Relaxed structures from a DFT study of Ti on Al's site in Al3Sc (Pm-3m)

They can include metastable forms and reference structures, such as a clean host or a free molecule. Learned potentials proposed many of the starting structures, and made any amorphous part.

A periodic cell (Al80Sc27Ti), relaxed in PBEsol:
108
Lattice="12.2129 0 0 0 12.2129 0 0 0 12.2129" pbc="T T T"
Al 2.001 2.035 0.049
Al 6.106 2.035 0
Al 10.212 2.035 0.049
Al 2.045 6.106 0.005
Al 6.106 6.11 -0.001
Al 10.168 6.106 0.005
Sc 0 8.142 0.008
Sc 4.07 8.142 0.001
Sc 8.143 8.142 0.001
Al 2.045 10.178 0.005
Al 6.106 10.174 -0.001
Al 10.168 10.178 0.005
Al 2.001 0.049 2.035
Al 6.106 0 2.035
Al 10.212 0.049 2.035
Ti 0 2.035 2.035
Al 4.065 2.035 2.035
Al 8.148 2.035 2.035
Al 2.001 4.022 2.035
Al 10.212 4.022 2.035
Al 6.106 4.071 2.035
Al 0 6.1 2.035
Al 4.065 6.1 2.035
Al 8.148 6.1 2.035
Al 2.042 8.142 2.035
Al 6.106 8.142 2.035
Al 10.171 8.142 2.035
Al 0 10.183 2.035
Al 4.065 10.184 2.035
Al 8.148 10.184 2.035
Al 2.001 2.035 4.022
Al 10.212 2.035 4.022
Al 6.106 2.035 4.071
Sc 0 4.111 4.111
Sc 4.082 4.074 4.074
Sc 8.131 4.074 4.074
Al 2.045 6.106 4.066
Al 6.106 6.11 4.072
Al 10.168 6.106 4.066
Sc 0 8.142 4.063
Sc 4.07 8.142 4.07
Sc 8.143 8.142 4.07
Al 2.045 10.178 4.066
Al 6.106 10.174 4.072
Al 10.168 10.178 4.066
Sc 0 12.173 4.111
Sc 4.082 12.21 4.074
Sc 8.131 12.21 4.074
Al 2.045 0.005 6.106
Al 6.106 -0.001 6.11
Al 10.168 0.005 6.106
Al 0 2.035 6.1
Al 4.065 2.035 6.1
Al 8.148 2.035 6.1
Al 2.045 4.066 6.106
Al 6.106 4.072 6.11
Al 10.168 4.066 6.106
Al 0 6.113 6.113
Al 4.074 6.108 6.108
Al 8.139 6.108 6.108
Al 2.035 8.142 6.106
Al 6.106 8.142 6.107
Al 10.178 8.142 6.106
Al 0 10.17 6.113
Al 4.074 10.176 6.108
Al 8.139 10.176 6.108
Sc 0 0.008 8.142
Sc 4.07 0.001 8.142
Sc 8.143 0.001 8.142
Al 2.042 2.035 8.142
Al 6.106 2.035 8.142
Al 10.171 2.035 8.142
Sc 0 4.063 8.142
Sc 4.07 4.07 8.142
Sc 8.143 4.07 8.142
Al 2.035 6.106 8.142
Al 6.106 6.107 8.142
Al 10.178 6.106 8.142
Sc 0 8.142 8.142
Sc 4.071 8.142 8.142
Sc 8.142 8.142 8.142
Al 2.035 10.178 8.142
Al 6.106 10.176 8.142
Al 10.178 10.178 8.142
Al 2.045 0.005 10.178
Al 6.106 -0.001 10.174
Al 10.168 0.005 10.178
Al 0 2.035 10.183
Al 4.065 2.035 10.184
Al 8.148 2.035 10.184
Al 2.045 4.066 10.178
Al 6.106 4.072 10.174
Al 10.168 4.066 10.178
Al 0 6.113 10.17
Al 4.074 6.108 10.176
Al 8.139 6.108 10.176
Al 2.035 8.142 10.178
Al 6.106 8.142 10.176
Al 10.178 8.142 10.178
Al 0 10.17 10.17
Al 4.074 10.176 10.176
Al 8.139 10.176 10.176
Sc 0 4.111 12.173
Sc 4.082 4.074 12.21
Sc 8.131 4.074 12.21
Sc 0 12.173 12.173
Sc 4.082 12.21 12.21
Sc 8.131 12.21 12.21

A periodic cell (Al80Sc27Ti, net moment 2.1 μB), relaxed in r2SCAN:
108
Lattice="12.259 0 0 0 12.259 0 0 0 12.259" pbc="T T T"
Al 2.03 2.043 0.032
Al 6.13 2.043 0
Al 10.229 2.043 0.032
Al 2.051 6.13 0.004
Al 6.13 6.133 0
Al 10.208 6.13 0.004
Sc 0 8.173 0.007
Sc 4.085 8.173 0
Sc 8.174 8.173 0
Al 2.051 10.215 0.004
Al 6.13 10.212 0
Al 10.208 10.215 0.004
Al 2.03 0.032 2.043
Al 6.13 0 2.043
Al 10.229 0.032 2.043
Ti 0 2.043 2.043
Al 4.092 2.043 2.043
Al 8.167 2.043 2.043
Al 2.03 4.054 2.043
Al 6.13 4.086 2.043
Al 10.229 4.054 2.043
Al 0 6.123 2.043
Al 4.083 6.126 2.043
Al 8.176 6.126 2.043
Al 2.048 8.173 2.043
Al 6.13 8.173 2.043
Al 10.211 8.173 2.043
Al 0 10.223 2.043
Al 4.083 10.219 2.043
Al 8.176 10.219 2.043
Al 2.03 2.043 4.054
Al 6.13 2.043 4.086
Al 10.229 2.043 4.054
Sc 0 4.117 4.117
Sc 4.099 4.091 4.091
Sc 8.16 4.091 4.091
Al 2.051 6.13 4.082
Al 6.13 6.133 4.087
Al 10.208 6.13 4.082
Sc 0 8.173 4.079
Sc 4.085 8.173 4.086
Sc 8.174 8.173 4.086
Al 2.051 10.215 4.082
Al 6.13 10.212 4.087
Al 10.208 10.215 4.082
Sc 0 12.229 4.117
Sc 4.099 12.255 4.091
Sc 8.16 12.255 4.091
Al 2.051 0.004 6.13
Al 6.13 0 6.133
Al 10.208 0.004 6.13
Al 0 2.043 6.123
Al 4.083 2.043 6.126
Al 8.176 2.043 6.126
Al 2.051 4.082 6.13
Al 6.13 4.087 6.133
Al 10.208 4.082 6.13
Al 0 6.138 6.138
Al 4.088 6.131 6.131
Al 8.171 6.131 6.131
Al 2.042 8.173 6.13
Al 6.13 8.173 6.13
Al 10.217 8.173 6.13
Al 0 10.207 6.138
Al 4.088 10.214 6.131
Al 8.171 10.214 6.131
Sc 0 0.007 8.173
Sc 4.085 0 8.173
Sc 8.174 0 8.173
Al 2.048 2.043 8.173
Al 6.13 2.043 8.173
Al 10.211 2.043 8.173
Sc 0 4.079 8.173
Sc 4.085 4.086 8.173
Sc 8.174 4.086 8.173
Al 2.042 6.13 8.173
Al 6.13 6.13 8.173
Al 10.217 6.13 8.173
Sc 0 8.173 8.173
Sc 4.085 8.173 8.173
Sc 8.174 8.173 8.173
Al 2.042 10.216 8.173
Al 6.13 10.215 8.173
Al 10.217 10.216 8.173
Al 2.051 0.004 10.215
Al 6.13 0 10.212
Al 10.208 0.004 10.215
Al 0 2.043 10.223
Al 4.083 2.043 10.219
Al 8.176 2.043 10.219
Al 2.051 4.082 10.215
Al 6.13 4.087 10.212
Al 10.208 4.082 10.215
Al 0 6.138 10.207
Al 4.088 6.131 10.214
Al 8.171 6.131 10.214
Al 2.042 8.173 10.216
Al 6.13 8.173 10.215
Al 10.217 8.173 10.216
Al 0 10.207 10.207
Al 4.088 10.214 10.214
Al 8.171 10.214 10.214
Sc 0 4.117 12.229
Sc 0 12.229 12.229
Sc 4.099 4.091 12.255
Sc 8.16 4.091 12.255
Sc 4.099 12.255 12.255
Sc 8.16 12.255 12.255

A periodic cell (Al80Sc27Ti, net moment 1.6 μB), relaxed in RPBE:
108
Lattice="12.4127 0 0 0 12.4127 0 0 0 12.4127" pbc="T T T"
Al 2.044 2.069 0.041
Al 6.206 2.069 -0.001
Al 10.369 2.069 0.041
Al 2.078 6.207 0.005
Al 6.206 6.21 -0.001
Al 10.335 6.207 0.005
Sc 0 8.275 0.007
Sc 4.136 8.275 0
Sc 8.277 8.275 0
Al 2.078 10.344 0.005
Al 6.206 10.34 -0.001
Al 10.335 10.344 0.005
Al 2.044 0.041 2.069
Al 6.206 -0.001 2.069
Al 10.369 0.041 2.069
Ti 0 2.069 2.069
Al 4.139 2.069 2.069
Al 8.274 2.069 2.069
Al 2.044 4.097 2.069
Al 6.206 4.139 2.069
Al 10.369 4.097 2.069
Al 0 6.202 2.069
Al 4.133 6.202 2.069
Al 8.28 6.202 2.069
Al 2.075 8.275 2.069
Al 6.206 8.275 2.069
Al 10.338 8.275 2.069
Al 0 10.349 2.069
Al 4.133 10.349 2.069
Al 8.28 10.349 2.069
Al 2.044 2.069 4.097
Al 6.206 2.069 4.139
Al 10.369 2.069 4.097
Sc 4.149 4.141 4.141
Sc 8.263 4.141 4.141
Al 2.078 6.207 4.132
Al 6.206 6.21 4.138
Al 10.335 6.207 4.132
Sc 0 8.275 4.13
Sc 4.136 8.275 4.137
Sc 8.277 8.275 4.137
Al 2.078 10.344 4.132
Al 6.206 10.34 4.138
Al 10.335 10.344 4.132
Sc 4.149 12.409 4.141
Sc 8.263 12.409 4.141
Sc 0 4.175 4.175
Sc 0 12.375 4.175
Al 2.078 0.005 6.207
Al 6.206 -0.001 6.21
Al 10.335 0.005 6.207
Al 0 2.069 6.202
Al 4.133 2.069 6.202
Al 8.28 2.069 6.202
Al 2.078 4.132 6.207
Al 6.206 4.138 6.21
Al 10.335 4.132 6.207
Al 0 6.215 6.215
Al 4.14 6.208 6.208
Al 8.273 6.208 6.208
Al 2.068 8.275 6.207
Al 6.206 8.275 6.207
Al 10.345 8.275 6.207
Al 0 10.336 6.215
Al 4.14 10.342 6.208
Al 8.273 10.342 6.208
Sc 0 0.007 8.275
Sc 4.136 0 8.275
Sc 8.277 0 8.275
Al 2.075 2.069 8.275
Al 6.206 2.069 8.275
Al 10.338 2.069 8.275
Sc 0 4.13 8.275
Sc 4.136 4.137 8.275
Sc 8.277 4.137 8.275
Al 2.068 6.207 8.275
Al 6.206 6.207 8.275
Al 10.345 6.207 8.275
Sc 0 8.275 8.275
Sc 4.138 8.275 8.275
Sc 8.275 8.275 8.275
Al 2.068 10.344 8.275
Al 6.206 10.343 8.275
Al 10.345 10.344 8.275
Al 2.078 0.005 10.344
Al 6.206 -0.001 10.34
Al 10.335 0.005 10.344
Al 0 2.069 10.349
Al 4.133 2.069 10.349
Al 8.28 2.069 10.349
Al 2.078 4.132 10.344
Al 6.206 4.138 10.34
Al 10.335 4.132 10.344
Al 0 6.215 10.336
Al 4.14 6.208 10.342
Al 8.273 6.208 10.342
Al 2.068 8.275 10.344
Al 6.206 8.275 10.343
Al 10.345 8.275 10.344
Al 0 10.336 10.336
Al 4.14 10.342 10.342
Al 8.273 10.342 10.342
Sc 4.149 4.141 12.409
Sc 8.263 4.141 12.409
Sc 0 4.175 12.375
Sc 0 12.375 12.375
Sc 4.149 12.409 12.409
Sc 8.263 12.409 12.409
